Relaxed point defects in IrPSb (P21/c)

Each is one defect in a periodic cell, named by the atoms that it adds and removes. Nearby atoms may have rearranged, and its site needn't be the most stable one. Unless it was free, the lattice is the bulk crystal's, which may come from another functional.

P in place of one Ir atom (Ir23P25Sb24, charge +4), loosely relaxed in r2SCAN+rVV10:
72
Lattice="1.3224 0 11.5588 8.676 -6.177 -5.6822 8.676 6.177 -5.6822" pbc="T T T"
P 15.982 0.841 -10.382
Sb 14.306 -0.764 -9.311
Ir 14.104 0.108 -6.791
P 16.246 -0.84 -6.607
Sb 13.091 -2.318 -6.432
Sb 10.544 -3.903 -4.897
Sb 10.514 2.42 -4.877
P 13.563 0.86 -4.63
P 9.784 -0.347 -4.523
Ir 15.688 -0.108 -4.443
Ir 6.672 -3.183 -3.995
Ir 6.678 2.965 -4.001
Ir 12.916 -3.215 -3.919
Ir 12.892 2.985 -3.907
P 8.844 -2.392 -3.808
P 8.803 3.951 -3.812
Sb 5.639 -0.761 -3.625
Sb 12.034 -0.809 -3.459
Sb 9.254 -5.424 -2.003
Sb 15.482 0.776 -1.931
P 6.091 -3.935 -1.823
Sb 9.241 0.818 -1.779
P 6.07 2.255 -1.829
P 12.315 -3.933 -1.748
Ir 8.248 -2.966 -1.651
P 12.319 2.266 -1.722
Ir 8.218 3.21 -1.653
Ir 5.429 0.112 -1.13
Ir 11.628 0.117 -1.035
Ir 17.88 0.116 -0.983
P 7.531 -0.875 -0.941
P 13.813 -0.839 -0.841
Sb 4.414 -2.325 -0.749
Sb 10.647 -2.338 -0.666
Sb 10.635 3.876 -0.674
Sb 8.029 -3.861 0.871
Sb 8.035 2.339 0.878
Sb 14.255 2.323 0.943
P 4.873 0.842 1.035
P 11.083 0.855 1.148
Ir 0.776 -0.115 1.172
Ir 7.01 -0.107 1.213
Ir 13.216 -0.106 1.309
Ir 10.436 -3.192 1.832
Ir 10.438 2.989 1.827
P 6.358 -2.245 1.935
P 6.365 3.941 1.948
P 12.569 -2.239 2.03
P 12.572 3.945 2.008
Sb 3.198 -0.765 2.139
Sb 9.392 -0.773 2.177
Sb 9.422 5.42 2.195
Sb 6.748 0.777 3.716
Sb 13.023 0.781 3.83
P 9.856 -3.927 4.003
P 9.825 2.261 3.971
Ir 5.778 -2.974 4.108
Ir 5.785 3.201 4.105
Ir 11.993 -2.978 4.194
Ir 11.991 3.196 4.167
Ir 2.98 0.115 4.632
Ir 9.125 0.135 4.662
P 5.112 -0.846 4.813
P 11.275 -0.834 4.848
Sb 8.178 -2.315 5.042
Sb 8.183 3.882 5.055
Sb 5.553 2.324 6.608
P 8.468 0.904 6.703
P 2.41 0.848 6.801
Ir 4.549 -0.102 6.976
Sb 4.342 0.77 9.476
P 2.659 -0.838 10.55

One interstitial Ir atom (Ir65P64Sb64, charge +3), relaxed in r2SCAN+rVV10:
193
Lattice="8.676 12.354 -5.6822 -8.676 12.354 5.6822 16.2233 0 5.9415" pbc="T T T"
P 7.307 13.191 -4.683
Ir 9.449 12.235 -4.504
Ir 6.655 9.159 -3.983
Ir 6.658 15.338 -3.977
P 8.797 10.092 -3.804
Sb 5.645 11.588 -3.615
Sb 11.788 11.511 -3.496
Sb 9.244 13.117 -1.992
Sb 15.484 13.114 -1.923
P 6.089 8.444 -1.815
P 6.095 14.599 -1.808
P 12.298 14.599 -1.703
Ir 8.239 9.368 -1.631
Ir 8.243 15.545 -1.634
Ir 5.425 6.318 -1.109
Ir 5.434 12.456 -1.106
Ir 5.436 18.626 -1.108
Ir 11.654 12.447 -1.029
Ir 17.894 12.457 -0.98
P 7.581 5.353 -0.927
P 7.581 11.513 -0.928
P 13.805 11.508 -0.868
P 7.583 17.683 -0.928
P 20.047 11.509 -0.795
Sb 4.243 4.042 -0.664
Sb 4.416 10.037 -0.743
Sb 10.642 10.017 -0.669
Sb 4.424 16.2 -0.743
Sb 10.642 16.213 -0.658
Sb 16.879 10.026 -0.612
Sb 1.759 2.307 0.802
Sb 1.8 8.502 0.805
Sb 1.802 14.675 0.805
Sb 1.791 20.842 0.807
Sb 8.026 8.511 0.88
Sb 14.252 8.505 0.939
P -1.369 13.168 0.946
Sb 8.026 14.678 0.876
Sb 14.254 14.682 0.932
Sb 8.04 20.837 0.871
P -1.368 7.009 0.991
Sb 20.479 14.673 1.016
P -1.359 19.371 0.995
P 11.097 7.021 1.129
P 4.859 7.055 1.066
P 4.868 13.198 1.062
P 11.087 13.193 1.136
P 4.867 19.362 1.06
P 11.096 19.362 1.134
Ir 0.78 6.076 1.17
Ir 6.995 6.093 1.241
Ir 0.784 12.249 1.168
Ir 7.012 12.252 1.241
P 17.319 13.193 1.193
Ir 0.785 18.418 1.182
Ir 7.012 18.423 1.241
Ir 13.248 6.081 1.305
Ir 13.243 12.252 1.296
Ir 13.246 18.423 1.301
Ir 19.463 12.247 1.366
Ir -2.015 9.149 1.695
Ir -2.032 15.332 1.673
Ir 4.087 3.012 1.85
Ir 4.207 9.173 1.769
Ir 10.434 9.161 1.834
Ir 4.204 15.339 1.771
Ir 10.43 15.339 1.838
Ir 4.206 21.507 1.762
Ir 10.441 21.506 1.828
Ir 10.52 3.002 1.863
P 0.122 3.932 1.876
P 6.203 4.025 1.913
Ir 16.659 9.161 1.89
P 0.131 10.095 1.867
P 6.357 10.111 1.947
Ir 16.662 15.337 1.892
P 0.134 16.279 1.88
P 6.356 16.278 1.945
P 6.369 22.435 1.947
P 12.646 3.939 2.034
P 12.582 10.108 2.004
Sb -3.047 11.548 2.015
P 12.579 16.281 1.998
Sb -3.032 5.409 2.066
Sb 3.164 5.456 2.147
P 18.807 10.104 2.069
Sb 3.204 11.593 2.125
P 18.808 16.279 2.073
Sb -3.032 17.778 2.063
Sb 3.198 17.766 2.129
Sb 9.422 5.422 2.197
Sb 9.42 11.59 2.195
Sb 15.648 11.586 2.247
Sb 9.421 17.764 2.198
Sb 15.654 5.415 2.256
Sb 15.651 17.765 2.258
P -2.439 14.356 3.616
Sb 0.575 6.928 3.686
Sb 0.612 13.073 3.669
Sb 6.809 13.12 3.747
Sb 0.577 19.299 3.688
Sb 6.806 19.291 3.75
Sb 6.806 6.947 3.756
Sb 13.027 6.938 3.813
Sb 13.026 13.114 3.8
Sb 13.029 19.291 3.81
Sb 19.237 6.962 3.859
P -2.575 8.404 3.859
P 3.649 8.423 3.938
Sb 19.254 13.12 3.875
P 3.653 14.587 3.936
Sb 19.249 19.286 3.877
P 3.646 20.777 3.939
P 9.903 2.251 4.04
P 9.87 8.42 4.003
Ir -0.431 9.358 4.045
P 9.862 14.597 3.999
P 9.871 20.773 4.001
Ir 5.808 3.189 4.089
P 16.09 8.424 4.058
Ir 5.792 9.369 4.115
P 16.094 14.596 4.055
Ir -0.417 15.526 4.064
Ir 5.788 15.545 4.118
P 16.088 20.773 4.062
Ir 5.794 21.723 4.108
Ir 12.036 3.191 4.196
Ir 12.018 9.364 4.172
Ir 18.233 9.374 4.239
Ir 12.016 15.543 4.167
Ir 18.237 15.543 4.242
Ir 12.017 21.718 4.175
Ir 2.987 6.28 4.647
Ir -3.254 12.406 4.551
Ir 3.001 12.446 4.646
Ir 2.99 18.639 4.641
Ir 9.21 6.276 4.706
P -1.077 11.463 4.744
Ir 9.211 12.45 4.705
Ir 9.213 18.632 4.705
P 5.141 5.336 4.819
Ir 15.43 6.282 4.765
P 5.154 11.509 4.818
Ir 15.436 12.45 4.754
P 5.141 17.692 4.819
Ir 15.436 18.631 4.771
P 11.365 5.336 4.887
P 17.56 5.345 4.933
Sb -4.262 9.981 4.925
P 11.357 11.507 4.867
P 17.585 11.516 4.937
P 11.359 17.688 4.874
P 17.582 17.686 4.948
Sb 1.987 10.017 5.004
Sb 2.016 16.22 5.012
Sb 8.199 3.852 5.071
Sb 14.431 3.856 5.144
Sb 8.202 10.023 5.068
Sb 14.425 10.022 5.12
Sb 8.2 16.205 5.066
Sb 14.422 16.209 5.1
Sb 14.423 22.378 5.133
Ir -2.605 14.748 5.797
Sb -0.261 14.483 6.544
Sb 5.582 8.493 6.62
Sb 5.596 14.67 6.623
Sb 11.797 8.491 6.678
Sb 11.777 14.673 6.653
Sb 11.797 20.853 6.68
P -3.893 13.078 6.794
P 2.484 13.163 6.84
P 8.641 7.015 6.875
Ir -1.673 12.233 6.912
P 8.636 13.191 6.868
P 8.639 19.372 6.869
Ir 4.594 12.238 6.99
Ir 10.786 12.244 7.041
Ir 10.788 18.422 7.048
Ir 10.786 6.069 7.05
Ir 7.985 9.158 7.578
Ir 7.988 15.338 7.574
P 3.923 10.093 7.693
P 10.128 10.097 7.745
P 10.127 16.281 7.744
Sb 0.775 11.561 7.902
Sb 6.988 11.583 7.95
Sb 4.366 13.113 9.506
Sb 10.545 13.108 9.542
P 7.401 14.599 9.741
Ir 9.561 9.363 9.924
Ir 9.545 15.539 9.914
Ir 6.762 12.45 10.453
P 8.9 11.497 10.636

One Sb vacancy (Ir64P64Sb63, charge -5), relaxed in r2SCAN+rVV10:
191
Lattice="8.676 12.354 -5.6822 -8.676 12.354 5.6822 16.2233 0 5.9415" pbc="T T T"
P 7.331 13.201 -4.68
Ir 9.47 12.252 -4.504
Ir 6.665 9.161 -3.981
Ir 6.651 15.332 -3.975
P 8.81 10.108 -3.803
Sb 5.656 11.591 -3.614
Sb 11.882 11.573 -3.562
Sb 9.265 13.124 -2.002
Sb 15.483 13.127 -1.951
P 6.093 8.417 -1.804
P 6.097 14.595 -1.808
P 12.322 14.596 -1.785
Ir 8.244 9.366 -1.635
Ir 8.236 15.542 -1.627
Ir 5.462 6.294 -1.112
Ir 5.433 12.445 -1.101
Ir 5.442 18.623 -1.11
Ir 11.664 12.443 -1.042
Ir 17.89 12.456 -0.97
P 1.384 5.344 -0.901
P 7.58 5.333 -0.93
P 7.588 11.513 -0.931
P 13.818 11.516 -0.871
P 7.611 17.7 -0.942
P 20.037 11.516 -0.798
Sb 4.425 10.002 -0.722
Sb 10.648 10.024 -0.681
Sb 4.433 16.198 -0.744
Sb 10.674 16.247 -0.746
Sb 4.373 3.918 -0.617
Sb 16.877 10.027 -0.613
Sb 1.831 8.417 0.826
Sb 1.799 14.672 0.816
Sb 1.801 20.853 0.814
Sb 1.84 2.381 0.872
Sb 8.005 8.486 0.874
Sb 14.248 8.5 0.94
Sb 8.038 14.68 0.867
Sb 14.246 14.691 0.937
Sb 8.048 20.836 0.857
P -1.376 7.022 0.98
P -1.364 13.193 1.001
Sb 20.479 14.679 1.008
P -1.365 19.361 1
P 4.727 6.835 1.149
P 11.08 7.007 1.13
P 4.856 13.181 1.07
P 11.092 13.2 1.115
P 4.875 19.355 1.059
P 11.09 19.378 1.14
Ir 0.656 6.095 1.175
Ir 7.022 6.069 1.219
Ir 0.781 12.249 1.176
Ir 7.014 12.251 1.241
P 17.313 13.195 1.191
Ir 0.793 18.424 1.179
Ir 7.021 18.417 1.237
Ir 13.233 6.074 1.293
Ir 13.238 12.251 1.305
Ir 19.466 12.25 1.377
Ir 13.246 18.429 1.357
Ir -2.035 9.166 1.695
Ir -2.018 15.34 1.708
Ir 4.28 2.855 1.773
Ir 10.438 2.984 1.836
Ir 4.222 9.153 1.769
Ir 10.425 9.16 1.825
Ir 4.21 15.334 1.767
Ir 10.437 15.338 1.824
Ir 4.209 21.493 1.77
P 6.304 3.934 1.932
P 0.155 3.973 1.899
Ir 16.655 9.167 1.891
P 0.148 10.073 1.859
P 6.344 10.09 1.935
Ir 16.662 15.339 1.903
P 0.129 16.277 1.885
P 6.363 16.274 1.941
Ir 10.434 21.524 1.854
P 6.368 22.433 1.932
P 12.583 3.929 2.012
P 12.574 10.104 2.004
P 12.578 16.292 2.011
Sb -3.029 5.417 2.052
P 18.806 10.1 2.085
Sb -3.026 11.595 2.062
Sb 3.186 11.564 2.138
P 18.805 16.28 2.071
Sb -3.036 17.763 2.088
Sb 3.199 17.759 2.13
Sb 9.405 5.406 2.196
Sb 9.421 11.59 2.191
Sb 9.437 17.77 2.196
Sb 15.648 5.413 2.259
Sb 15.647 11.593 2.259
Sb 15.647 17.764 2.254
Sb 0.659 6.9 3.636
Sb 6.756 6.916 3.729
Sb 0.567 13.107 3.689
Sb 0.571 19.286 3.689
Sb 6.808 19.286 3.745
Sb 13.006 6.945 3.804
Sb 6.794 13.107 3.752
Sb 13.024 13.118 3.815
Sb 13.029 19.29 3.828
Sb 19.245 6.92 3.921
P -2.566 8.409 3.862
P 3.632 8.37 3.911
Sb 19.249 13.104 3.888
P -2.62 14.635 3.901
P 3.639 14.598 3.94
Sb 19.258 19.289 3.878
P 3.642 20.77 3.938
P 9.864 2.257 4.012
P 9.851 8.422 3.995
Ir -0.42 9.342 4.033
P 9.868 14.601 3.992
P 9.871 20.774 4.01
Ir 5.784 3.2 4.131
P 16.087 8.416 4.063
Ir 5.789 9.359 4.118
P 16.092 14.601 4.068
Ir -0.436 15.537 4.053
Ir 5.791 15.541 4.114
P 16.095 20.775 4.066
Ir 5.793 21.713 4.112
Ir 12.02 3.191 4.182
Ir 12.003 9.371 4.175
Ir 18.237 9.357 4.25
Ir 12.013 15.541 4.192
Ir 18.246 15.539 4.249
Ir 12.019 21.722 4.196
Ir -3.229 12.433 4.569
Ir 2.978 12.46 4.649
Ir 2.98 18.625 4.636
P 5.027 5.354 4.722
Ir 2.94 6.337 4.745
Ir 9.196 6.279 4.703
Ir 15.382 6.295 4.717
P -1.084 11.486 4.737
Ir 9.205 12.453 4.704
Ir 9.21 18.627 4.708
P 5.123 11.502 4.816
Ir 15.432 12.454 4.765
P 5.134 17.687 4.815
Ir 15.446 18.629 4.775
P 11.346 5.339 4.877
Sb -4.237 10.015 4.94
P 11.354 11.516 4.886
P 11.358 17.69 4.9
P 17.587 17.686 4.947
Sb 1.991 10.006 4.997
P 17.581 11.498 4.958
Sb 1.965 16.198 5.01
Sb 8.178 3.86 5.066
Sb 14.429 3.864 5.144
Sb 8.187 10.022 5.065
Sb 14.419 10.023 5.129
Sb 8.202 16.201 5.071
Sb 14.424 16.205 5.142
Sb 14.429 22.38 5.138
Sb 5.569 8.485 6.617
Sb -0.663 14.68 6.578
Sb 5.575 14.678 6.626
Sb 11.793 8.499 6.682
P -3.785 13.162 6.736
Sb 11.794 14.685 6.703
Sb 11.798 20.849 6.704
P 2.413 13.191 6.817
P 8.631 7.012 6.876
Ir -1.643 12.208 6.903
P 8.64 13.195 6.881
P 8.635 19.368 6.879
Ir 4.566 12.25 6.993
Ir 10.782 6.072 7.051
Ir 10.783 12.254 7.055
Ir 10.781 18.428 7.068
Ir 7.98 9.163 7.58
Ir 7.979 15.338 7.577
P 3.909 10.099 7.697
P 10.128 10.106 7.756
P 10.131 16.285 7.787
Sb 0.753 11.591 7.883
Sb 6.973 11.59 7.943
Sb 4.356 13.12 9.502
Sb 10.587 13.133 9.582
P 7.425 14.609 9.762
Ir 9.571 9.365 9.93
Ir 9.563 15.547 9.941
Ir 6.765 12.456 10.45
P 8.918 11.52 10.634

One P vacancy (Ir64P63Sb64, charge -3), relaxed in r2SCAN+rVV10:
191
Lattice="8.676 12.354 -5.6822 -8.676 12.354 5.6822 16.2233 0 5.9415" pbc="T T T"
P 7.32 13.193 -4.69
Ir 9.471 12.255 -4.516
Ir 6.663 9.165 -3.983
Ir 6.668 15.339 -3.991
P 8.816 10.103 -3.815
Sb 5.652 11.591 -3.617
Sb 11.881 11.593 -3.552
Sb 9.262 13.103 -2.002
Sb 15.482 13.115 -1.93
P 6.097 8.429 -1.813
P 6.116 14.608 -1.808
P 12.322 14.621 -1.74
Ir 8.287 15.473 -1.697
Ir 8.249 9.375 -1.638
Ir 5.444 6.281 -1.111
Ir 5.437 12.454 -1.107
Ir 5.309 18.704 -1.123
Ir 11.666 12.47 -1.042
Ir 17.891 12.453 -0.982
P 7.591 5.337 -0.935
P 7.578 11.515 -0.925
P 13.809 11.52 -0.864
P 20.037 11.511 -0.804
Sb 4.427 3.857 -0.744
Sb 4.423 10.027 -0.739
Sb 10.657 10.034 -0.677
Sb 10.627 16.22 -0.685
Sb 4.481 16.257 -0.724
Sb 16.878 10.025 -0.618
Sb 1.813 2.325 0.795
Sb 1.792 8.478 0.838
Sb 1.815 14.675 0.811
Sb 1.813 20.851 0.802
Sb 8.026 8.508 0.874
Sb 14.252 8.498 0.948
Sb 8.018 14.716 0.859
Sb 14.257 14.681 0.941
Sb 8.014 20.809 0.873
P -1.331 7.005 1.007
P -1.356 13.188 1.001
Sb 20.483 14.683 1.008
P -1.356 19.371 0.998
P 4.894 19.368 1.045
Ir 0.806 6.055 1.142
P 4.863 7.012 1.061
P 11.09 7.018 1.13
P 4.867 13.201 1.063
P 11.093 13.202 1.129
P 11.087 19.362 1.11
Ir 7.019 6.077 1.234
Ir 0.792 12.246 1.179
Ir 7.016 12.259 1.237
P 17.322 13.193 1.189
Ir 0.791 18.427 1.176
Ir 13.229 6.073 1.317
Ir 13.239 12.254 1.308
Ir 13.263 18.422 1.306
Ir 19.469 12.25 1.368
Ir 6.983 18.457 1.393
Ir -2.014 9.156 1.69
Ir -2.009 15.337 1.702
Ir 4.212 2.997 1.766
Ir 10.433 2.983 1.826
Ir 4.211 9.158 1.763
Ir 10.434 9.166 1.83
Ir 4.21 15.339 1.767
Ir 10.444 15.343 1.83
Ir 4.199 21.525 1.776
Ir 10.433 21.513 1.828
P 0.146 3.922 1.854
P 6.361 3.933 1.94
Ir 16.663 9.165 1.893
P 0.135 10.084 1.9
P 6.354 10.11 1.941
Ir 16.667 15.337 1.891
P 0.143 16.278 1.878
P 6.357 16.324 1.937
P 6.358 22.448 1.947
P 12.582 3.925 2.01
P 12.585 10.106 2.013
P 12.586 16.285 2.004
Sb -2.971 5.425 2.14
Sb 3.176 5.428 2.144
P 18.81 10.105 2.076
Sb -3.024 11.58 2.073
Sb 3.198 11.586 2.13
P 18.827 16.284 2.086
Sb -3.021 17.765 2.062
Sb 3.218 17.79 2.12
Sb 9.405 17.77 2.142
Sb 9.425 5.413 2.192
Sb 15.65 5.414 2.248
Sb 9.423 11.597 2.19
Sb 15.651 11.593 2.259
Sb 15.659 17.765 2.262
Sb 6.805 6.937 3.748
Sb 0.57 13.102 3.689
Sb 6.8 13.12 3.746
Sb 0.586 19.295 3.682
Sb 0.344 6.619 3.831
Sb 13.029 6.937 3.822
Sb 13.034 13.118 3.817
Sb 6.807 19.309 3.795
Sb 13.026 19.29 3.806
Sb 19.256 6.939 3.88
P -2.607 8.405 3.869
P 3.622 8.401 3.925
Sb 19.26 13.123 3.88
P -2.581 14.603 3.873
P 3.641 14.592 3.933
Sb 19.225 19.303 3.86
P 3.643 20.778 3.937
P 9.869 2.246 3.998
P 9.868 8.426 4
P 9.871 14.606 3.993
Ir -0.431 15.543 4.048
P 9.868 20.772 3.989
Ir 5.804 3.191 4.11
P 16.1 8.422 4.065
Ir -0.47 9.346 4.054
Ir 5.786 9.365 4.107
P 16.109 14.604 4.068
Ir 5.782 15.537 4.119
P 16.087 20.777 4.062
Ir 5.782 21.731 4.133
Ir 12.017 3.188 4.176
Ir 12.015 9.367 4.181
Ir 18.244 9.366 4.249
Ir 12.024 15.543 4.179
Ir 18.254 15.543 4.25
Ir 12.019 21.721 4.177
Ir 3.015 6.27 4.639
Ir 2.978 12.441 4.639
Ir -3.245 12.462 4.581
Ir 2.986 18.633 4.644
Ir 9.211 6.28 4.692
Ir 15.446 6.277 4.747
Ir 9.212 12.455 4.699
Ir 9.226 18.63 4.704
P 5.139 5.335 4.812
P -1.101 11.491 4.759
P 5.128 11.507 4.81
Ir 15.442 12.455 4.77
P 5.137 17.69 4.83
Ir 15.43 18.631 4.774
P 11.367 5.334 4.888
P 17.595 5.333 4.937
Sb -4.255 10.028 4.94
P 11.362 11.513 4.881
P 11.359 17.691 4.872
P 17.586 17.689 4.945
Sb 1.946 9.986 4.982
P 17.591 11.511 4.952
Sb 1.98 16.201 4.996
Sb 8.207 3.854 5.071
Sb 14.423 3.861 5.137
Sb 8.194 10.028 5.062
Sb 14.429 10.025 5.135
Sb 8.199 16.209 5.053
Sb 14.43 16.201 5.133
Sb 14.423 22.383 5.128
Sb 5.573 8.497 6.613
Sb -0.651 14.672 6.554
Sb 5.576 14.678 6.62
Sb 11.81 8.489 6.69
P -3.809 13.203 6.749
Sb 11.805 14.678 6.685
Sb 11.803 20.857 6.684
P 2.41 13.186 6.806
P 8.657 7.011 6.877
Ir -1.667 12.249 6.926
P 8.643 13.193 6.869
P 8.648 19.371 6.864
Ir 10.803 6.064 7.042
Ir 4.562 12.246 6.983
Ir 10.792 12.249 7.049
Ir 10.799 18.43 7.059
Ir 7.978 9.161 7.57
Ir 7.987 15.339 7.569
P 3.9 10.099 7.68
P 10.132 10.098 7.748
P 10.135 16.285 7.745
Sb 0.741 11.579 7.868
Sb 6.97 11.59 7.935
Sb 4.351 13.116 9.492
Sb 10.577 13.114 9.557
P 7.416 14.608 9.741
Ir 9.551 9.372 9.917
Ir 9.573 15.54 9.91
Ir 6.759 12.457 10.447
P 8.908 11.515 10.624

One Sb vacancy (Ir64P64Sb63, charge -4, atomic moments summing to 0.7 μB), relaxed in r2SCAN+rVV10:
191
Lattice="8.676 12.354 -5.6822 -8.676 12.354 5.6822 16.2233 0 5.9415" pbc="T T T"
P 7.329 13.203 -4.68
Ir 9.472 12.256 -4.506
Ir 6.666 9.163 -3.98
Ir 6.66 15.336 -3.977
P 8.811 10.109 -3.804
Sb 5.655 11.591 -3.612
Sb 11.877 11.585 -3.557
Sb 9.258 13.123 -1.998
Sb 15.482 13.119 -1.94
P 6.094 8.416 -1.804
P 6.097 14.597 -1.808
P 12.32 14.594 -1.758
Ir 8.244 9.368 -1.635
Ir 8.237 15.543 -1.628
Ir 5.463 6.287 -1.112
Ir 5.433 12.446 -1.102
Ir 5.441 18.629 -1.11
Ir 11.662 12.445 -1.041
Ir 17.888 12.458 -0.973
P 1.387 5.345 -0.901
P 7.586 5.338 -0.933
P 7.585 11.512 -0.929
P 13.814 11.513 -0.867
P 7.609 17.705 -0.94
P 20.037 11.517 -0.796
Sb 4.397 3.9 -0.654
Sb 4.425 10.001 -0.722
Sb 10.647 10.023 -0.68
Sb 4.432 16.201 -0.745
Sb 10.666 16.255 -0.739
Sb 16.878 10.028 -0.613
Sb 1.829 8.419 0.826
Sb 1.801 14.674 0.815
Sb 1.803 20.857 0.811
Sb 1.829 2.369 0.855
Sb 8.005 8.489 0.874
Sb 14.249 8.501 0.94
Sb 8.034 14.681 0.869
Sb 14.247 14.69 0.936
Sb 8.046 20.843 0.859
P -1.376 7.025 0.982
P -1.361 13.196 1.002
Sb 20.482 14.681 1.01
P -1.363 19.365 0.997
P 4.729 6.822 1.148
P 11.084 7.012 1.128
P 4.856 13.183 1.069
P 11.09 13.199 1.12
P 4.873 19.365 1.059
P 11.091 19.382 1.138
Ir 0.658 6.093 1.174
Ir 7.027 6.069 1.22
Ir 0.783 12.25 1.176
Ir 7.012 12.251 1.241
P 17.316 13.195 1.194
Ir 0.794 18.428 1.177
Ir 7.018 18.424 1.238
Ir 13.234 6.075 1.293
Ir 13.239 12.252 1.305
Ir 19.466 12.252 1.377
Ir 13.248 18.429 1.352
Ir -2.035 9.169 1.697
Ir -2.017 15.344 1.703
Ir 4.268 2.898 1.783
Ir 10.437 2.988 1.835
Ir 4.22 9.148 1.77
Ir 10.426 9.161 1.826
Ir 4.211 15.337 1.766
Ir 10.437 15.34 1.821
Ir 4.212 21.508 1.766
P 6.339 3.938 1.937
P 0.16 3.977 1.906
Ir 16.657 9.168 1.891
P 0.147 10.075 1.861
P 6.341 10.09 1.936
Ir 16.663 15.339 1.9
P 0.131 16.281 1.88
P 6.363 16.279 1.941
Ir 10.432 21.525 1.852
P 6.369 22.445 1.934
P 12.584 3.931 2.012
P 12.575 10.104 2.005
P 12.579 16.294 2.008
Sb -3.028 5.421 2.053
P 18.807 10.102 2.086
Sb -3.027 11.595 2.064
Sb 3.188 11.563 2.136
P 18.807 16.281 2.072
Sb -3.032 17.768 2.08
Sb 3.2 17.764 2.128
Sb 9.412 5.412 2.195
Sb 9.418 11.59 2.192
Sb 9.435 17.774 2.195
Sb 15.65 5.416 2.259
Sb 15.648 11.593 2.261
Sb 15.649 17.767 2.253
Sb 0.656 6.906 3.636
Sb 6.758 6.919 3.728
Sb 0.572 13.109 3.685
Sb 0.575 19.291 3.686
Sb 6.809 19.29 3.746
Sb 13.008 6.946 3.804
Sb 6.793 13.108 3.752
Sb 13.024 13.12 3.814
Sb 13.029 19.292 3.824
Sb 19.247 6.921 3.919
P -2.567 8.414 3.864
P 3.631 8.372 3.912
Sb 19.248 13.105 3.889
P -2.607 14.633 3.89
P 3.641 14.599 3.938
Sb 19.258 19.292 3.876
P 3.644 20.775 3.935
P 9.862 2.257 4.009
P 9.852 8.424 3.996
Ir -0.423 9.349 4.036
P 9.867 14.603 3.992
Ir -0.432 15.541 4.048
P 9.871 20.776 4.01
Ir 5.789 3.187 4.115
P 16.088 8.417 4.062
Ir 5.788 9.36 4.119
P 16.093 14.602 4.068
Ir 5.791 15.543 4.113
P 16.095 20.778 4.065
Ir 5.793 21.718 4.111
Ir 12.015 3.192 4.181
Ir 12.003 9.372 4.174
Ir 12.014 15.543 4.186
Ir 18.245 15.541 4.247
Ir 12.018 21.724 4.194
Ir 18.237 9.357 4.25
Ir -3.233 12.452 4.571
Ir 2.979 12.46 4.647
Ir 2.983 18.63 4.634
P 5.028 5.355 4.717
Ir 2.941 6.338 4.743
Ir 9.195 6.281 4.703
Ir 15.385 6.295 4.72
P -1.087 11.497 4.742
Ir 9.205 12.455 4.703
Ir 9.21 18.629 4.708
P 5.123 11.502 4.817
Ir 15.43 12.455 4.768
P 5.136 17.69 4.815
Ir 15.445 18.632 4.773
P 11.346 5.34 4.876
Sb -4.238 10.023 4.935
P 11.354 11.517 4.884
P 11.359 17.692 4.897
P 17.587 17.689 4.944
Sb 1.99 10.008 4.996
P 17.58 11.498 4.958
Sb 1.97 16.203 5.007
Sb 8.177 3.863 5.067
Sb 14.428 3.865 5.143
Sb 8.187 10.024 5.065
Sb 14.419 10.023 5.13
Sb 8.202 16.204 5.07
Sb 14.424 16.208 5.137
Sb 14.428 22.381 5.138
Sb 5.569 8.488 6.617
Sb -0.655 14.684 6.564
Sb 5.575 14.68 6.626
Sb 11.793 8.501 6.681
P -3.799 13.18 6.735
Sb 11.795 14.687 6.698
Sb 11.799 20.851 6.702
P 2.412 13.195 6.814
P 8.632 7.014 6.875
Ir -1.651 12.235 6.913
P 8.639 13.196 6.879
P 8.637 19.37 6.879
Ir 4.563 12.253 6.993
Ir 10.784 6.073 7.05
Ir 10.785 12.256 7.054
Ir 10.783 18.429 7.066
Ir 7.98 9.165 7.58
Ir 7.981 15.34 7.577
P 3.908 10.101 7.696
P 10.128 10.107 7.753
P 10.13 16.287 7.782
Sb 0.751 11.593 7.879
Sb 6.971 11.59 7.944
Sb 4.355 13.121 9.502
Sb 10.582 13.132 9.573
P 7.424 14.611 9.759
Ir 9.571 9.368 9.927
Ir 9.567 15.547 9.941
Ir 6.764 12.458 10.453
P 8.916 11.52 10.631
